Relaxed structures from a DFT study of NH3 adsorbed on bare Pt(111)

They can include metastable forms and reference structures, such as a clean host or a free molecule. Learned potentials proposed many of the starting structures, and made any amorphous part.

A slab (H3NPt64), relaxed in r2SCAN+rVV10 with the first 32 atoms held:
68
Lattice="11.1024 0 0 -5.5512 9.615 0 0 0 24" pbc="T T F"
Pt 0 1.603 5
Pt 2.776 1.603 5
Pt 5.551 1.603 5
Pt 8.327 1.603 5
Pt -1.388 4.006 5
Pt 1.388 4.006 5
Pt 4.163 4.006 5
Pt 6.939 4.006 5
Pt -2.776 6.41 5
Pt 0 6.41 5
Pt 2.776 6.41 5
Pt 5.551 6.41 5
Pt -4.163 8.814 5
Pt -1.388 8.814 5
Pt 1.388 8.814 5
Pt 4.163 8.814 5
Pt 1.388 0.801 7.266
Pt 4.163 0.801 7.266
Pt 6.939 0.801 7.266
Pt 9.715 0.801 7.266
Pt 0 3.205 7.266
Pt 2.776 3.205 7.266
Pt 5.551 3.205 7.266
Pt 8.327 3.205 7.266
Pt -1.388 5.609 7.266
Pt 1.388 5.609 7.266
Pt 4.163 5.609 7.266
Pt 6.939 5.609 7.266
Pt -2.776 8.012 7.266
Pt 0 8.012 7.266
Pt 2.776 8.012 7.266
Pt 5.551 8.012 7.266
Pt -0.001 0.002 9.502
Pt 2.777 0.003 9.502
Pt -1.386 2.401 9.502
Pt 1.388 2.404 9.511
Pt 4.162 2.401 9.502
Pt 6.939 2.404 9.51
Pt -2.774 4.806 9.508
Pt 0.003 4.807 9.502
Pt 2.772 4.807 9.502
Pt 5.55 4.806 9.508
Pt -4.163 7.213 9.508
Pt -1.388 7.211 9.511
Pt 1.388 7.225 9.541
Pt 4.164 7.211 9.511
Pt 0.012 9.608 9.541
Pt 2.764 9.608 9.541
Pt 0.003 1.604 11.793
Pt 2.773 1.604 11.793
Pt 5.537 1.628 11.785
Pt 8.341 1.628 11.785
Pt -1.387 4.005 11.792
Pt 1.388 4.002 11.793
Pt 4.163 4.005 11.792
Pt 6.939 4.011 11.793
Pt -2.78 6.407 11.793
Pt -0.015 6.384 11.785
Pt 2.791 6.384 11.785
Pt 5.556 6.407 11.793
Pt -4.163 8.815 11.792
Pt -1.417 8.813 11.785
Pt 4.193 8.813 11.785
Pt 1.388 8.813 11.882
N 1.388 8.814 13.98
H 1.443 7.857 14.316
H 0.531 9.245 14.315
H 2.19 9.34 14.315

A slab (H3NPt64), relaxed in rev-vdW-DF2 with the first 32 atoms held:
68
Lattice="11.1835 0 0 -5.5917 9.6852 0 0 0 24.1752" pbc="T T F"
Pt 0 1.615 5.037
Pt 2.796 1.615 5.037
Pt 5.591 1.615 5.037
Pt 8.388 1.615 5.037
Pt -1.398 4.035 5.037
Pt 1.398 4.035 5.037
Pt 4.193 4.035 5.037
Pt 6.99 4.035 5.037
Pt -2.796 6.457 5.037
Pt 0 6.457 5.037
Pt 2.796 6.457 5.037
Pt 5.592 6.457 5.037
Pt -4.193 8.878 5.037
Pt -1.398 8.878 5.037
Pt 1.398 8.878 5.037
Pt 4.193 8.878 5.037
Pt 1.398 0.807 7.319
Pt 4.193 0.807 7.319
Pt 6.99 0.807 7.319
Pt 9.786 0.807 7.319
Pt 0 3.228 7.319
Pt 2.796 3.228 7.319
Pt 5.592 3.228 7.319
Pt 8.388 3.228 7.319
Pt -1.398 5.65 7.319
Pt 1.398 5.65 7.319
Pt 4.193 5.65 7.319
Pt 6.99 5.65 7.319
Pt -2.796 8.07 7.319
Pt 0 8.07 7.319
Pt 2.796 8.07 7.319
Pt 5.592 8.07 7.319
Pt 0.001 0.003 9.571
Pt 8.387 0.002 9.571
Pt -1.398 2.421 9.58
Pt 1.396 2.419 9.571
Pt 4.194 2.422 9.579
Pt 6.992 2.419 9.571
Pt -2.793 4.842 9.571
Pt -0.003 4.842 9.571
Pt 2.795 4.842 9.577
Pt 5.593 4.842 9.577
Pt -4.194 7.263 9.579
Pt -1.398 7.277 9.608
Pt 1.399 7.263 9.579
Pt 4.194 7.265 9.578
Pt -2.784 9.678 9.608
Pt -0.012 9.678 9.608
Pt -0.003 1.615 11.876
Pt 2.782 1.639 11.867
Pt 5.606 1.639 11.867
Pt 8.39 1.616 11.876
Pt -1.398 4.032 11.876
Pt 1.397 4.035 11.874
Pt 4.194 4.04 11.876
Pt 6.991 4.035 11.874
Pt -2.811 6.432 11.867
Pt 0.016 6.432 11.867
Pt 2.8 6.454 11.876
Pt 5.588 6.454 11.876
Pt -4.223 8.877 11.867
Pt 1.427 8.877 11.867
Pt 4.194 8.879 11.874
Pt -1.398 8.878 11.963
N -1.396 8.877 14.083
H -1.193 7.931 14.421
H -2.317 9.174 14.422
H -0.678 9.526 14.421

A slab (H3NPt64), relaxed in vdW-DF2 with the first 32 atoms held:
68
Lattice="11.6431 0 0 -5.8215 10.0832 0 0 0 25.1688" pbc="T T F"
Pt 0 1.681 5.244
Pt 2.911 1.681 5.244
Pt 5.821 1.681 5.244
Pt 8.732 1.681 5.244
Pt -1.456 4.201 5.244
Pt 1.456 4.201 5.244
Pt 4.366 4.201 5.244
Pt 7.277 4.201 5.244
Pt -2.911 6.722 5.244
Pt 0 6.722 5.244
Pt 2.911 6.722 5.244
Pt 5.821 6.722 5.244
Pt -4.366 9.243 5.244
Pt -1.456 9.243 5.244
Pt 1.456 9.243 5.244
Pt 4.366 9.243 5.244
Pt 1.456 0.84 7.62
Pt 4.366 0.84 7.62
Pt 7.277 0.84 7.62
Pt 10.188 0.84 7.62
Pt 0 3.361 7.62
Pt 2.911 3.361 7.62
Pt 5.821 3.361 7.62
Pt 8.732 3.361 7.62
Pt -1.456 5.882 7.62
Pt 1.456 5.882 7.62
Pt 4.366 5.882 7.62
Pt 7.277 5.882 7.62
Pt -2.911 8.402 7.62
Pt 0 8.402 7.62
Pt 2.911 8.402 7.62
Pt 5.821 8.402 7.62
Pt 0.002 0.004 9.96
Pt 8.729 0.004 9.961
Pt -1.455 2.52 9.974
Pt 1.454 2.515 9.961
Pt 4.366 2.52 9.971
Pt 7.28 2.517 9.96
Pt -2.906 5.042 9.961
Pt -0.005 5.041 9.96
Pt 2.909 5.04 9.97
Pt 5.823 5.04 9.969
Pt -4.365 7.562 9.971
Pt -1.455 7.582 10.012
Pt 1.455 7.563 9.971
Pt 4.366 7.564 9.97
Pt -2.894 10.072 10.013
Pt -0.018 10.074 10.012
Pt -0.005 1.682 12.374
Pt 2.892 1.717 12.362
Pt 5.844 1.724 12.36
Pt 8.736 1.683 12.374
Pt -1.455 4.196 12.374
Pt 1.454 4.197 12.371
Pt 4.366 4.21 12.373
Pt 7.281 4.202 12.371
Pt -2.933 6.687 12.362
Pt 0.027 6.681 12.36
Pt 2.918 6.717 12.373
Pt 5.814 6.717 12.373
Pt -4.415 9.24 12.36
Pt 1.496 9.241 12.362
Pt 4.363 9.246 12.371
Pt -1.456 9.243 12.469
N -1.456 9.243 14.682
H -1.097 8.353 15.024
H -2.406 9.377 15.025
H -0.865 9.998 15.024

A slab (H3NPt64), relaxed in RPBE with the first 32 atoms held:
68
Lattice="11.2922 0 0 -5.6461 9.7794 0 0 0 24.4104" pbc="T T F"
Pt 0 1.63 5.085
Pt 2.824 1.63 5.085
Pt 5.646 1.63 5.085
Pt 8.469 1.63 5.085
Pt -1.412 4.074 5.085
Pt 1.412 4.074 5.085
Pt 4.234 4.074 5.085
Pt 7.058 4.074 5.085
Pt -2.824 6.52 5.085
Pt 0 6.52 5.085
Pt 2.823 6.52 5.085
Pt 5.646 6.52 5.085
Pt -4.234 8.965 5.085
Pt -1.412 8.965 5.085
Pt 1.412 8.965 5.085
Pt 4.234 8.965 5.085
Pt 1.412 0.815 7.39
Pt 4.234 0.815 7.39
Pt 7.058 0.815 7.39
Pt 9.881 0.815 7.39
Pt 0 3.26 7.39
Pt 2.823 3.26 7.39
Pt 5.646 3.26 7.39
Pt 8.469 3.26 7.39
Pt -1.412 5.705 7.39
Pt 1.412 5.705 7.39
Pt 4.234 5.705 7.39
Pt 7.058 5.705 7.39
Pt -2.824 8.149 7.39
Pt 0 8.149 7.39
Pt 2.823 8.149 7.39
Pt 5.646 8.149 7.39
Pt 0.002 0.003 9.661
Pt 8.467 0.003 9.66
Pt -1.411 2.445 9.67
Pt 1.41 2.441 9.66
Pt 4.235 2.445 9.668
Pt 7.059 2.441 9.66
Pt -2.82 4.889 9.661
Pt -0.004 4.89 9.66
Pt 2.821 4.888 9.667
Pt 5.648 4.889 9.667
Pt -4.235 7.334 9.669
Pt 1.412 7.334 9.668
Pt 4.235 7.336 9.668
Pt -1.412 7.352 9.705
Pt -2.808 9.77 9.705
Pt -0.015 9.77 9.705
Pt -0.004 1.632 11.99
Pt 8.473 1.631 11.99
Pt 2.807 1.659 11.979
Pt 5.662 1.659 11.979
Pt -1.412 4.07 11.99
Pt 1.41 4.074 11.988
Pt 4.235 4.08 11.989
Pt 7.059 4.074 11.988
Pt -2.841 6.491 11.979
Pt 0.017 6.491 11.979
Pt 2.828 6.516 11.989
Pt 5.641 6.516 11.989
Pt -4.268 8.963 11.979
Pt 1.445 8.963 11.979
Pt 4.235 8.966 11.988
Pt -1.412 8.964 12.105
N -1.412 8.964 14.262
H -1.438 8.002 14.605
H -0.567 9.423 14.606
H -2.232 9.467 14.606
